Relaxed structures from a DFT study of SiH3F adsorbed on Si-terminated C49-TiSi2(021) (axes a < c < b)

They can include metastable forms and reference structures, such as a clean host or a free molecule. Learned potentials proposed many of the starting structures, and made any amorphous part.

A slab (FH3Si61Ti30), relaxed in rev-vdW-DF2 with the first 50 atoms held:
95
Lattice="11.7086 0 0 -1.6479 11.592 0 0 0 25" pbc="T T F"
Si 1.822 2.099 6
Si 10.859 4.418 6
Si 8.188 6.736 6
Si 5.517 9.055 6
Si 2.845 11.373 6
Si 8.806 2.053 6.371
Si 6.135 4.371 6.371
Si 3.464 6.689 6.371
Si 0.793 9.008 6.371
Si 9.83 11.326 6.371
Ti 7.108 0.096 7.026
Ti 4.437 2.414 7.026
Ti 1.766 4.732 7.026
Ti -0.906 7.051 7.026
Ti 8.132 9.369 7.026
Ti 11.299 2.226 7.299
Ti 8.627 4.544 7.299
Ti 5.956 6.863 7.299
Ti 3.285 9.181 7.299
Ti 0.614 11.499 7.299
Si 9.6 0.269 7.954
Si 6.929 2.587 7.954
Si 4.258 4.906 7.954
Si 1.586 7.224 7.954
Si -1.085 9.543 7.954
Si 4.876 0.222 8.325
Si 2.205 2.541 8.325
Si -0.466 4.859 8.325
Si 8.571 7.177 8.325
Si 5.9 9.496 8.325
Si 0.732 0.844 9.162
Si 9.77 3.162 9.162
Si 7.098 5.481 9.162
Si 4.427 7.799 9.162
Si 1.756 10.117 9.162
Si 7.717 0.797 9.533
Si 5.045 3.115 9.533
Si 2.374 5.434 9.533
Si -0.297 7.752 9.533
Si 8.74 10.07 9.533
Ti 3.347 1.158 10.188
Ti 0.676 3.477 10.188
Ti 9.713 5.795 10.188
Ti 7.042 8.114 10.188
Ti 4.371 10.432 10.188
Ti 10.209 0.97 10.46
Ti 7.538 3.289 10.46
Ti 4.866 5.607 10.46
Ti 2.195 7.926 10.46
Ti -0.476 10.244 10.46
Si 5.843 1.336 11.134
Si 3.172 3.654 11.134
Si 0.503 5.974 11.135
Si 9.54 8.294 11.149
Si 6.868 10.613 11.135
Si 1.145 1.311 11.512
Si 10.185 3.644 11.508
Si 7.504 5.948 11.505
Si 4.844 8.279 11.508
Si 2.161 10.591 11.513
Si 8.714 1.948 12.32
Si 6.038 4.259 12.323
Si 3.373 6.584 12.321
Si 0.682 8.896 12.333
Si 9.735 11.201 12.332
Si 3.924 1.823 12.809
Si 1.258 4.143 12.807
Si 10.3 6.46 12.824
Si 7.619 8.788 12.824
Si 4.949 11.101 12.811
Ti 11.249 2.183 13.319
Ti 8.581 4.482 13.327
Ti 5.9 6.809 13.326
Ti 3.247 9.126 13.323
Ti 0.562 11.439 13.353
Ti 6.46 2.048 13.611
Ti 3.789 4.366 13.611
Ti 1.128 6.685 13.617
Ti 7.486 11.333 13.619
Ti 10.151 8.998 13.71
Si 8.418 6.999 14.295
Si 4.796 0.131 14.368
Si 2.126 2.449 14.367
Si -0.531 4.753 14.366
Si 5.811 9.413 14.372
Si 8.885 2.155 14.636
Si 6.211 4.46 14.639
Si 3.552 6.783 14.637
Si 0.93 9.113 14.638
Si 9.919 11.484 14.636
H 10.077 9.141 15.606
H 10.164 6.778 16.655
Si 9.595 8.147 16.678
H 8.142 8.296 16.945
F 10.351 8.902 17.904

A slab (FH3Si61Ti30), relaxed in rev-vdW-DF2 with the first 50 atoms held:
95
Lattice="11.7086 0 0 -1.6479 11.592 0 0 0 25" pbc="T T F"
Si 1.822 2.099 6
Si 10.859 4.418 6
Si 8.188 6.736 6
Si 5.517 9.055 6
Si 2.845 11.373 6
Si 8.806 2.053 6.371
Si 6.135 4.371 6.371
Si 3.464 6.689 6.371
Si 0.793 9.008 6.371
Si 9.83 11.326 6.371
Ti 7.108 0.096 7.026
Ti 4.437 2.414 7.026
Ti 1.766 4.732 7.026
Ti -0.906 7.051 7.026
Ti 8.132 9.369 7.026
Ti 11.299 2.226 7.299
Ti 8.627 4.544 7.299
Ti 5.956 6.863 7.299
Ti 3.285 9.181 7.299
Ti 0.614 11.499 7.299
Si 9.6 0.269 7.954
Si 6.929 2.587 7.954
Si 4.258 4.906 7.954
Si 1.586 7.224 7.954
Si -1.085 9.543 7.954
Si 4.876 0.222 8.325
Si 2.205 2.541 8.325
Si -0.466 4.859 8.325
Si 8.571 7.177 8.325
Si 5.9 9.496 8.325
Si 0.732 0.844 9.162
Si 9.77 3.162 9.162
Si 7.098 5.481 9.162
Si 4.427 7.799 9.162
Si 1.756 10.117 9.162
Si 7.717 0.797 9.533
Si 5.045 3.115 9.533
Si 2.374 5.434 9.533
Si -0.297 7.752 9.533
Si 8.74 10.07 9.533
Ti 3.347 1.158 10.188
Ti 0.676 3.477 10.188
Ti 9.713 5.795 10.188
Ti 7.042 8.114 10.188
Ti 4.371 10.432 10.188
Ti 10.209 0.97 10.46
Ti 7.538 3.289 10.46
Ti 4.866 5.607 10.46
Ti 2.195 7.926 10.46
Ti -0.476 10.244 10.46
Si 5.846 1.338 11.135
Si 3.174 3.657 11.149
Si 0.502 5.976 11.135
Si 9.537 8.292 11.134
Si 6.866 10.61 11.134
Si 1.138 1.311 11.505
Si 10.188 3.642 11.508
Si 7.503 5.954 11.513
Si 4.839 8.267 11.513
Si 2.172 10.598 11.508
Si 8.716 1.946 12.321
Si 6.024 4.259 12.332
Si 3.369 6.564 12.333
Si 0.701 8.903 12.321
Si 9.732 11.213 12.323
Si 3.934 1.824 12.824
Si 1.252 4.152 12.823
Si 10.291 6.465 12.809
Si 7.618 8.778 12.809
Si 4.952 11.098 12.81
Ti 11.243 2.171 13.326
Ti 8.591 4.489 13.32
Ti 3.236 9.137 13.322
Ti 0.567 11.436 13.326
Ti 5.904 6.803 13.354
Ti 6.471 2.05 13.618
Ti 1.118 6.694 13.617
Ti 10.155 9.003 13.611
Ti 7.484 11.321 13.611
Ti 3.784 4.36 13.71
Si 2.051 2.364 14.293
Si 4.808 0.121 14.371
Si -0.559 4.778 14.369
Si 8.492 7.086 14.367
Si 5.821 9.404 14.368
Si 8.896 2.145 14.636
Si 6.277 4.479 14.637
Si 3.549 6.842 14.638
Si 0.872 9.109 14.637
Si 9.906 11.414 14.639
H 3.875 4.373 15.613
Si 3.079 3.618 16.69
H 1.629 3.927 16.754
H 3.506 2.207 16.856
F 3.745 4.425 17.934

A slab (FH3Si61Ti30), relaxed in rev-vdW-DF2 with the first 50 atoms held:
95
Lattice="11.7086 0 0 -1.6479 11.592 0 0 0 25" pbc="T T F"
Si 1.822 2.099 6
Si 10.859 4.418 6
Si 8.188 6.736 6
Si 5.517 9.055 6
Si 2.845 11.373 6
Si 8.806 2.053 6.371
Si 6.135 4.371 6.371
Si 3.464 6.689 6.371
Si 0.793 9.008 6.371
Si 9.83 11.326 6.371
Ti 7.108 0.096 7.026
Ti 4.437 2.414 7.026
Ti 1.766 4.732 7.026
Ti -0.906 7.051 7.026
Ti 8.132 9.369 7.026
Ti 11.299 2.226 7.299
Ti 8.627 4.544 7.299
Ti 5.956 6.863 7.299
Ti 3.285 9.181 7.299
Ti 0.614 11.499 7.299
Si 9.6 0.269 7.954
Si 6.929 2.587 7.954
Si 4.258 4.906 7.954
Si 1.586 7.224 7.954
Si -1.085 9.543 7.954
Si 4.876 0.222 8.325
Si 2.205 2.541 8.325
Si -0.466 4.859 8.325
Si 8.571 7.177 8.325
Si 5.9 9.496 8.325
Si 0.732 0.844 9.162
Si 9.77 3.162 9.162
Si 7.098 5.481 9.162
Si 4.427 7.799 9.162
Si 1.756 10.117 9.162
Si 7.717 0.797 9.533
Si 5.045 3.115 9.533
Si 2.374 5.434 9.533
Si -0.297 7.752 9.533
Si 8.74 10.07 9.533
Ti 3.347 1.158 10.188
Ti 0.676 3.477 10.188
Ti 9.713 5.795 10.188
Ti 7.042 8.114 10.188
Ti 4.371 10.432 10.188
Ti 10.209 0.97 10.46
Ti 7.538 3.289 10.46
Ti 4.866 5.607 10.46
Ti 2.195 7.926 10.46
Ti -0.476 10.244 10.46
Si 5.843 1.336 11.134
Si 3.175 3.656 11.135
Si 0.503 5.975 11.149
Si 9.539 8.295 11.135
Si 6.866 10.61 11.134
Si 1.148 1.325 11.508
Si 10.175 3.629 11.505
Si 7.516 5.96 11.508
Si 4.832 8.273 11.513
Si 2.168 10.585 11.513
Si 8.709 1.94 12.323
Si 6.044 4.265 12.321
Si 3.353 6.577 12.332
Si 0.698 8.883 12.332
Si 9.738 11.221 12.321
Si 3.928 1.825 12.809
Si 1.263 4.142 12.824
Si 10.289 6.47 12.822
Si 7.62 8.783 12.81
Si 4.947 11.096 12.809
Ti 11.252 2.163 13.326
Ti 8.572 4.49 13.326
Ti 5.92 6.808 13.321
Ti 0.564 11.456 13.321
Ti 3.232 9.121 13.354
Ti 6.461 2.047 13.611
Ti 3.799 4.368 13.618
Ti 10.156 9.013 13.618
Ti 7.484 11.322 13.611
Ti 1.112 6.679 13.71
Si -0.62 4.683 14.292
Si 4.797 0.131 14.368
Si 2.137 2.438 14.37
Si 8.48 7.095 14.37
Si 5.82 9.404 14.368
Si 8.883 2.141 14.639
Si 6.224 4.464 14.636
Si 3.604 6.796 14.637
Si 0.879 9.162 14.637
Si 9.909 11.427 14.636
H 1.161 6.73 15.612
Si 0.444 5.902 16.69
H 0.915 4.499 16.803
H 10.698 6.168 16.807
F 1.131 6.691 17.934

A slab (FH3Si61Ti30), relaxed in rev-vdW-DF2 with the first 50 atoms held:
95
Lattice="11.7086 0 0 -1.6479 11.592 0 0 0 25" pbc="T T F"
Si 1.822 2.099 6
Si 10.859 4.418 6
Si 8.188 6.736 6
Si 5.517 9.055 6
Si 2.845 11.373 6
Si 8.806 2.053 6.371
Si 6.135 4.371 6.371
Si 3.464 6.689 6.371
Si 0.793 9.008 6.371
Si 9.83 11.326 6.371
Ti 7.108 0.096 7.026
Ti 4.437 2.414 7.026
Ti 1.766 4.732 7.026
Ti -0.906 7.051 7.026
Ti 8.132 9.369 7.026
Ti 11.299 2.226 7.299
Ti 8.627 4.544 7.299
Ti 5.956 6.863 7.299
Ti 3.285 9.181 7.299
Ti 0.614 11.499 7.299
Si 9.6 0.269 7.954
Si 6.929 2.587 7.954
Si 4.258 4.906 7.954
Si 1.586 7.224 7.954
Si -1.085 9.543 7.954
Si 4.876 0.222 8.325
Si 2.205 2.541 8.325
Si -0.466 4.859 8.325
Si 8.571 7.177 8.325
Si 5.9 9.496 8.325
Si 0.732 0.844 9.162
Si 9.77 3.162 9.162
Si 7.098 5.481 9.162
Si 4.427 7.799 9.162
Si 1.756 10.117 9.162
Si 7.717 0.797 9.533
Si 5.045 3.115 9.533
Si 2.374 5.434 9.533
Si -0.297 7.752 9.533
Si 8.74 10.07 9.533
Ti 3.347 1.158 10.188
Ti 0.676 3.477 10.188
Ti 9.713 5.795 10.188
Ti 7.042 8.114 10.188
Ti 4.371 10.432 10.188
Ti 10.209 0.97 10.46
Ti 7.538 3.289 10.46
Ti 4.866 5.607 10.46
Ti 2.195 7.926 10.46
Ti -0.476 10.244 10.46
Si 3.174 3.656 11.135
Si 0.499 5.975 11.132
Si 9.537 8.292 11.134
Si 6.869 10.611 11.134
Si 5.844 1.336 11.152
Si 1.151 1.322 11.506
Si 10.174 3.636 11.51
Si 7.509 5.949 11.514
Si 4.844 8.28 11.508
Si 2.167 10.59 11.511
Si 8.696 1.94 12.33
Si 6.038 4.243 12.334
Si 3.373 6.586 12.322
Si 0.698 8.898 12.322
Si 9.74 11.22 12.321
Si 3.922 1.836 12.83
Si 1.252 4.152 12.8
Si 10.291 6.462 12.808
Si 7.624 8.78 12.812
Si 4.962 11.099 12.822
Ti 11.265 2.172 13.316
Ti 5.907 6.821 13.326
Ti 3.242 9.118 13.329
Ti 0.559 11.447 13.33
Ti 8.581 4.487 13.35
Ti 3.785 4.379 13.613
Ti 1.119 6.685 13.61
Ti 10.157 9.004 13.61
Ti 7.496 11.327 13.617
Ti 6.46 2.045 13.701
Si 4.726 0.039 14.287
Si 2.095 2.462 14.355
Si -0.544 4.768 14.364
Si 8.495 7.088 14.37
Si 5.829 9.403 14.372
Si 8.956 2.171 14.631
Si 6.236 4.536 14.637
Si 3.544 6.789 14.639
Si 0.868 9.092 14.639
Si 9.919 11.418 14.636
H 6.675 1.854 15.607
H 4.252 2.389 16.441
Si 5.69 2.194 16.735
H 6.324 3.343 17.441
F 5.851 0.893 17.675
